Relaxed crystal structures

Be2Si2C3 (P42/nmc), relaxed in r2SCAN:
{"group": "P4_2/nmc", "origin": 1, "cell": {"a": 3.059, "c": 13.186}, "sites": [["C", "2a", 0, 0, 0], ["C", "4c", 0, 0, 0.331], ["Si", "4d", 0, 0.5, 0.0826], ["Be", "4d", 0, 0.5, 0.265]]}

ScBeAlSiC3 (P63mc), relaxed in r2SCAN:
{"group": "P6_3mc", "cell": {"a": 3.179, "c": 16.608}, "sites": [["Sc", "2a", 0, 0, 0], ["C", "2b", "1/3", "2/3", 0.0787], ["Al", "2b", "1/3", "2/3", 0.6333], ["C", "2b", "1/3", "2/3", 0.7489], ["Be", "2b", "1/3", "2/3", 0.2488], ["Si", "2b", "1/3", "2/3", 0.8565], ["C", "2b", "1/3", "2/3", 0.4007]]}

BeAl2SiC3 (R3m), relaxed in r2SCAN:
{"group": "R3m", "cell": {"a": 3.144, "c": 24.857}, "sites": [["C", "3a", 0, 0, 0], ["Si", "3a", 0, 0, 0.1427], ["C", "3a", 0, 0, 0.2162], ["Al", "3a", 0, 0, 0.2914], ["Al", "3a", 0, 0, 0.7061], ["C", "3a", 0, 0, 0.7849], ["Be", "3a", 0, 0, 0.8798]]}

Be2Si2C3 (P-4m2), relaxed in r2SCAN:
{"group": "P-4m2", "cell": {"a": 3.064, "c": 26.209}, "sites": [["C", "1a", 0, 0, 0], ["C", "2f", 0.5, 0.5, 0.0834], ["C", "2e", 0, 0, 0.1668], ["C", "2f", 0.5, 0.5, 0.2502], ["C", "2e", 0, 0, 0.3357], ["C", "2f", 0.5, 0.5, 0.4176], ["C", "1d", 0, 0, 0.5], ["Si", "2g", 0, 0.5, 0.0417], ["Si", "2g", 0, 0.5, 0.8749], ["Si", "2g", 0, 0.5, 0.2085], ["Si", "2g", 0, 0.5, 0.7084], ["Be", "2g", 0, 0.5, 0.3724], ["Be", "2g", 0, 0.5, 0.6205], ["Be", "2g", 0, 0.5, 0.4575], ["Be", "2g", 0, 0.5, 0.54]]}

Be2Si2C3 (P-4m2), relaxed in r2SCAN:
{"group": "P-4m2", "cell": {"a": 3.066, "c": 39.262}, "sites": [["C", "1a", 0, 0, 0], ["C", "2f", 0.5, 0.5, 0.0556], ["C", "2e", 0, 0, 0.1113], ["C", "2f", 0.5, 0.5, 0.1669], ["C", "2e", 0, 0, 0.2226], ["C", "2f", 0.5, 0.5, 0.2782], ["C", "2e", 0, 0, 0.3353], ["C", "2f", 0.5, 0.5, 0.39], ["C", "2e", 0, 0, 0.445], ["C", "1c", 0.5, 0.5, 0.5], ["Si", "2g", 0, 0.5, 0.0278], ["Si", "2g", 0, 0.5, 0.9165], ["Si", "2g", 0, 0.5, 0.1391], ["Si", "2g", 0, 0.5, 0.8053], ["Si", "2g", 0, 0.5, 0.2504], ["Si", "2g", 0, 0.5, 0.6941], ["Be", "2g", 0, 0.5, 0.3598], ["Be", "2g", 0, 0.5, 0.6355], ["Be", "2g", 0, 0.5, 0.4168], ["Be", "2g", 0, 0.5, 0.5819], ["Be", "2g", 0, 0.5, 0.4723], ["Be", "2g", 0, 0.5, 0.5273]]}

Be2Si2C3 (P-4m2), relaxed in SCAN:
{"group": "P-4m2", "cell": {"a": 3.056, "c": 13.13}, "sites": [["C", "1a", 0, 0, 0], ["C", "2f", 0.5, 0.5, 0.1664], ["C", "2e", 0, 0, 0.3367], ["C", "1c", 0.5, 0.5, 0.5], ["Si", "2g", 0, 0.5, 0.0832], ["Si", "2g", 0, 0.5, 0.7508], ["Be", "2g", 0, 0.5, 0.4081], ["Be", "2g", 0, 0.5, 0.5739]]}

Be2Si2C3 (I-4m2), relaxed in r2SCAN:
{"group": "I-4m2", "cell": {"a": 3.067, "c": 91.577}, "sites": [["C", "2a", 0, 0, 0], ["C", "4e", 0, 0, 0.4761], ["C", "4e", 0, 0, 0.0477], ["C", "4e", 0, 0, 0.4284], ["C", "4e", 0, 0, 0.0954], ["C", "4e", 0, 0, 0.3807], ["C", "4e", 0, 0, 0.1431], ["C", "4e", 0, 0, 0.3324], ["C", "4e", 0, 0, 0.191], ["C", "4e", 0, 0, 0.2854], ["C", "4e", 0, 0, 0.2382], ["Si", "4f", 0, 0.5, 0.0119], ["Si", "4f", 0, 0.5, 0.9642], ["Si", "4f", 0, 0.5, 0.0596], ["Si", "4f", 0, 0.5, 0.9165], ["Si", "4f", 0, 0.5, 0.1073], ["Si", "4f", 0, 0.5, 0.8688], ["Si", "4f", 0, 0.5, 0.155], ["Be", "4f", 0, 0.5, 0.1801], ["Be", "4f", 0, 0.5, 0.8219], ["Be", "4f", 0, 0.5, 0.2031], ["Be", "4f", 0, 0.5, 0.7975], ["Be", "4f", 0, 0.5, 0.2265], ["Be", "4f", 0, 0.5, 0.7737], ["Be", "2c", 0, 0.5, 0.25], ["Be", "2d", 0, 0.5, 0.75]]}

ScAl3C3 (Pnma), relaxed in SCAN:
{"group": "Pnma", "cell": {"a": 16.662, "b": 3.341, "c": 5.789}, "sites": [["Sc", "4c", 0.0026, 0.25, 0.2469], ["Al", "4c", 0.1293, 0.25, 0.5931], ["Al", "4c", 0.2619, 0.25, 0.9153], ["Al", "4c", 0.3696, 0.25, 0.5715], ["C", "4c", 0.0824, 0.25, 0.9156], ["C", "4c", 0.2499, 0.25, 0.5821], ["C", "4c", 0.4077, 0.25, 0.9163]]}

ScAl6BC6 (R-3m), relaxed in r2SCAN:
{"group": "R-3m", "cell": {"a": 3.376, "c": 48.751}, "sites": [["Sc", "3a", 0, 0, 0], ["B", "3b", 0, 0, 0.5], ["Al", "6c", 0, 0, 0.2891], ["Al", "6c", 0, 0, 0.4186], ["Al", "6c", 0, 0, 0.2064], ["C", "6c", 0, 0, 0.3631], ["C", "6c", 0, 0, 0.2479], ["C", "6c", 0, 0, 0.4706]]}

Al28SiC20 (R-3), relaxed in r2SCAN:
{"group": "R-3", "cell": {"a": 8.929, "c": 25.092}, "sites": [["Si", "3a", 0, 0, 0], ["C", "18f", 0.1429, 0.4368, 0.0002], ["Al", "6c", 0, 0, 0.1238], ["Al", "18f", 0.1435, 0.4298, 0.1307], ["Al", "18f", 0.8558, 0.5682, 0.1317], ["Al", "6c", 0, 0, 0.2937], ["Al", "18f", 0.145, 0.4312, 0.2927], ["Al", "18f", 0.8774, 0.5989, 0.2921], ["C", "6c", 0, 0, 0.2168], ["C", "18f", 0.1426, 0.4287, 0.2163], ["C", "18f", 0.8602, 0.5755, 0.216]]}

Al28SiC20 (R3), relaxed in r2SCAN:
{"group": "R3", "cell": {"a": 8.917, "c": 25.338}, "sites": [["C", "3a", 0, 0, 0], ["C", "9b", 0.1387, 0.4232, 0.004], ["C", "9b", 0.8579, 0.571, -0.0011], ["Al", "3a", 0, 0, 0.1278], ["Al", "9b", 0.1432, 0.4309, 0.1274], ["Al", "9b", 0.8576, 0.5681, 0.1287], ["Al", "3a", 0, 0, 0.8693], ["Al", "9b", 0.1206, 0.3996, 0.8661], ["Al", "9b", 0.8603, 0.5684, 0.8686], ["Al", "3a", 0, 0, 0.3091], ["Al", "9b", 0.1404, 0.4254, 0.2922], ["Al", "9b", 0.8574, 0.5721, 0.2927], ["Al", "3a", 0, 0, 0.7045], ["Al", "9b", 0.141, 0.4276, 0.7062], ["Al", "9b", 0.8677, 0.5836, 0.7074], ["Si", "3a", 0, 0, 0.2228], ["C", "9b", 0.1431, 0.4369, 0.2159], ["C", "9b", 0.8575, 0.564, 0.2161], ["C", "3a", 0, 0, 0.7811], ["C", "9b", 0.1409, 0.4236, 0.7822], ["C", "9b", 0.8585, 0.5712, 0.7829]]}

Al28SnC20 (R-3), relaxed in r2SCAN:
{"group": "R-3", "cell": {"a": 8.974, "c": 25.22}, "sites": [["Sn", "3a", 0, 0, 0], ["C", "18f", 0.1425, 0.4397, 0.0003], ["Al", "6c", 0, 0, 0.1222], ["Al", "18f", 0.1438, 0.4303, 0.131], ["Al", "18f", 0.8555, 0.5674, 0.1322], ["Al", "6c", 0, 0, 0.2942], ["Al", "18f", 0.145, 0.4323, 0.2924], ["Al", "18f", 0.8867, 0.6112, 0.2908], ["C", "6c", 0, 0, 0.2173], ["C", "18f", 0.1426, 0.4289, 0.2162], ["C", "18f", 0.8613, 0.5767, 0.2154]]}

Al28SiC20 (R-3), relaxed in SCAN:
{"group": "R-3", "cell": {"a": 8.91, "c": 25.021}, "sites": [["Si", "3a", 0, 0, 0], ["C", "18f", 0.1429, 0.4367, 0.0002], ["Al", "6c", 0, 0, 0.124], ["Al", "18f", 0.1434, 0.4298, 0.1308], ["Al", "18f", 0.8558, 0.5683, 0.1317], ["Al", "6c", 0, 0, 0.2937], ["Al", "18f", 0.1451, 0.4313, 0.2927], ["Al", "18f", 0.8775, 0.599, 0.292], ["C", "6c", 0, 0, 0.2167], ["C", "18f", 0.1425, 0.4288, 0.2163], ["C", "18f", 0.8602, 0.5755, 0.2159]]}

BeAl14SiC12 (Cm), relaxed in SCAN:
{"group": "Cm", "cell": {"a": 11.374, "b": 6.565, "c": 8.503, "beta": 102.95}, "sites": [["C", "2a", 0, 0, 0], ["C", "2a", 0.4994, 0, 0.0037], ["C", "4b", 0.2469, 0.2486, -0.002], ["Al", "2a", 0.1408, 0, 0.8743], ["Al", "2a", 0.6438, 0, 0.8829], ["Al", "4b", 0.3972, 0.2513, 0.8799], ["Al", "2a", 0.8518, 0, 0.1133], ["Al", "2a", 0.3499, 0, 0.121], ["Al", "4b", 0.1023, 0.246, 0.1215], ["Si", "2a", 0.0619, 0, 0.4076], ["Al", "2a", 0.5622, 0, 0.3958], ["Al", "4b", 0.319, 0.2556, 0.4018], ["Be", "2a", 0.9338, 0, 0.6261], ["Al", "2a", 0.433, 0, 0.6146], ["Al", "4b", 0.1862, 0.2516, 0.6169], ["C", "2a", 0.0994, 0, 0.6422], ["C", "2a", 0.6068, 0, 0.6531], ["C", "4b", 0.3605, 0.2596, 0.6514], ["C", "2a", 0.8963, 0, 0.3421], ["C", "2a", 0.3888, 0, 0.3519], ["C", "4b", 0.138, 0.2395, 0.355]]}

Al28SiC20 (C2/m), relaxed in r2SCAN:
{"group": "C2/m", "cell": {"a": 40.971, "b": 3.367, "c": 11.406, "beta": 132.84}, "sites": [["Si", "2a", 0, 0, 0], ["C", "4i", 0.1452, 0, 0.0004], ["C", "4i", 0.285, 0, -0.0002], ["C", "4i", 0.4234, 0, -0.0009], ["Al", "4i", 0.0728, 0, 0.3804], ["Al", "4i", 0.2178, 0, 0.3917], ["Al", "4i", 0.3603, 0, 0.3922], ["Al", "4i", 0.5036, 0, 0.3949], ["Al", "4i", 0.6487, 0, 0.3987], ["Al", "4i", 0.7876, 0, 0.3865], ["Al", "4i", 0.9311, 0, 0.3912], ["C", "4i", 0.1239, 0, 0.6499], ["C", "4i", 0.2667, 0, 0.6506], ["C", "4i", 0.4064, 0, 0.6423], ["C", "4i", 0.5526, 0, 0.6506], ["C", "4i", 0.696, 0, 0.6523], ["C", "4i", 0.837, 0, 0.6485], ["C", "4i", 0.9808, 0, 0.6465], ["Al", "4i", 0.1683, 0, 0.8794], ["Al", "4i", 0.3091, 0, 0.881], ["Al", "4i", 0.443, 0, 0.8686], ["Al", "4i", 0.5987, 0, 0.8803], ["Al", "4i", 0.7391, 0, 0.8817], ["Al", "4i", 0.8778, 0, 0.8787], ["Al", "4i", 0.0299, 0, 0.8743]]}

BeAl27C20As (Cm), relaxed in SCAN:
{"group": "Cm", "cell": {"a": 40.806, "b": 3.351, "c": 11.332, "beta": 132.85}, "sites": [["As", "2a", -0.0028, 0, -0.0131], ["C", "2a", 0.1447, 0, -0.0006], ["C", "2a", 0.8552, 0, 0.9999], ["C", "2a", 0.2851, 0, 1.0002], ["C", "2a", 0.7147, 0, -0.0002], ["C", "2a", 0.4242, 0, 0.9952], ["C", "2a", 0.5757, 0, -0.0002], ["Al", "2a", 0.0734, 0, 0.3843], ["Al", "2a", 0.9284, 0, 0.629], ["Al", "2a", 0.218, 0, 0.3927], ["Al", "2a", 0.7822, 0, 0.6096], ["Al", "2a", 0.3618, 0, 0.4005], ["Al", "2a", 0.6398, 0, 0.6084], ["Al", "2a", 0.5028, 0, 0.3904], ["Al", "2a", 0.4957, 0, 0.602], ["Al", "2a", 0.6484, 0, 0.3978], ["Al", "2a", 0.3529, 0, 0.6084], ["Al", "2a", 0.7887, 0, 0.3912], ["Al", "2a", 0.2122, 0, 0.6137], ["Al", "2a", 0.9307, 0, 0.3912], ["Al", "2a", 0.0682, 0, 0.6068], ["C", "2a", 0.1235, 0, 0.6488], ["C", "2a", 0.8764, 0, 0.3534], ["C", "2a", 0.2665, 0, 0.651], ["C", "2a", 0.7333, 0, 0.3499], ["C", "2a", 0.4086, 0, 0.6552], ["C", "2a", 0.593, 0, 0.3557], ["C", "2a", 0.5522, 0, 0.6487], ["C", "2a", 0.4472, 0, 0.3484], ["C", "2a", 0.6957, 0, 0.652], ["C", "2a", 0.3047, 0, 0.3508], ["C", "2a", 0.8366, 0, 0.6482], ["C", "2a", 0.1628, 0, 0.3515], ["C", "2a", 0.9805, 0, 0.6458], ["C", "2a", 0.0186, 0, 0.3484], ["Al", "2a", 0.1685, 0, 0.8797], ["Al", "2a", 0.832, 0, 0.1234], ["Al", "2a", 0.3095, 0, 0.8821], ["Al", "2a", 0.6912, 0, 0.1198], ["Be", "2a", 0.4381, 0, 0.8568], ["Al", "2a", 0.5555, 0, 0.1293], ["Al", "2a", 0.5988, 0, 0.8793], ["Al", "2a", 0.4014, 0, 0.1178], ["Al", "2a", 0.7394, 0, 0.8827], ["Al", "2a", 0.2617, 0, 0.1211], ["Al", "2a", 0.8786, 0, 0.8775], ["Al", "2a", 0.1222, 0, 0.1217], ["Al", "2a", 0.0305, 0, 0.871], ["Al", "2a", 0.9688, 0, 0.1192]]}

BeAl35C26As (Cm), relaxed in r2SCAN:
{"group": "Cm", "cell": {"a": 50.344, "b": 3.354, "c": 11.355, "beta": 130.17}, "sites": [["As", "2a", 0.9994, 0, 1.0271], ["Be", "2a", 0.4533, 0, 0.8811], ["C", "2a", 0.0978, 0, -0.0438], ["C", "2a", 0.2385, 0, 0.0992], ["C", "2a", 0.3339, 0, 0.0215], ["C", "2a", 0.4303, 0, 0.9445], ["C", "2a", 0.574, 0, 0.1067], ["C", "2a", 0.6689, 0, 0.0321], ["C", "2a", 0.7645, 0, -0.0459], ["C", "2a", 0.9051, 0, 0.0957], ["Al", "2a", 0.0969, 0, 0.4771], ["Al", "2a", 0.1672, 0, 0.4068], ["Al", "2a", 0.2813, 0, 0.3157], ["Al", "2a", 0.4245, 0, 0.4477], ["Al", "2a", 0.4982, 0, 0.4053], ["Al", "2a", 0.6173, 0, 0.3238], ["Al", "2a", 0.7602, 0, 0.4591], ["Al", "2a", 0.8316, 0, 0.3989], ["Al", "2a", 0.9474, 0, 0.3116], ["Al", "2a", 0.9068, 0, 0.5817], ["Al", "2a", 0.8366, 0, 0.6475], ["Al", "2a", 0.722, 0, 0.7383], ["Al", "2a", 0.5785, 0, 0.6097], ["Al", "2a", 0.5036, 0, 0.6499], ["Al", "2a", 0.3868, 0, 0.7305], ["Al", "2a", 0.2436, 0, 0.5973], ["Al", "2a", 0.1717, 0, 0.6545], ["Al", "2a", 0.0547, 0, 0.7396], ["C", "2a", 0.1144, 0, 0.7048], ["C", "2a", 0.2095, 0, 0.6233], ["C", "2a", 0.3493, 0, 0.7634], ["C", "2a", 0.4425, 0, 0.6776], ["C", "2a", 0.5422, 0, 0.6226], ["C", "2a", 0.6835, 0, 0.7686], ["C", "2a", 0.7791, 0, 0.6921], ["C", "2a", 0.8741, 0, 0.6147], ["C", "2a", 1.016, 0, 0.766], ["C", "2a", 0.8886, 0, 0.35], ["C", "2a", 0.7936, 0, 0.4303], ["C", "2a", 0.6541, 0, 0.2907], ["C", "2a", 0.5606, 0, 0.3816], ["C", "2a", 0.4603, 0, 0.4318], ["C", "2a", 0.3194, 0, 0.2843], ["C", "2a", 0.2239, 0, 0.3617], ["C", "2a", 0.1286, 0, 0.4379], ["C", "2a", -0.0136, 0, 0.2902], ["Al", "2a", 0.1327, 0, 0.9352], ["Al", "2a", 0.2768, 0, 1.0687], ["Al", "2a", 0.3158, 0, 0.7912], ["Al", "2a", 0.6105, 0, 1.073], ["Al", "2a", 0.6506, 0, 0.8014], ["Al", "2a", 0.7984, 0, 0.9265], ["Al", "2a", 0.9458, 0, 1.0631], ["Al", "2a", -0.0229, 0, 0.7618], ["Al", "2a", 0.8706, 0, 0.1183], ["Al", "2a", 0.7265, 0, -0.015], ["Al", "2a", 0.6882, 0, 0.2651], ["Al", "2a", 0.5448, 0, 0.1575], ["Al", "2a", 0.3938, 0, -0.0194], ["Al", "2a", 0.3528, 0, 0.2537], ["Al", "2a", 0.205, 0, 0.1284], ["Al", "2a", 0.0587, 0, -0.0136], ["Al", "2a", 1.0253, 0, 0.2986]]}
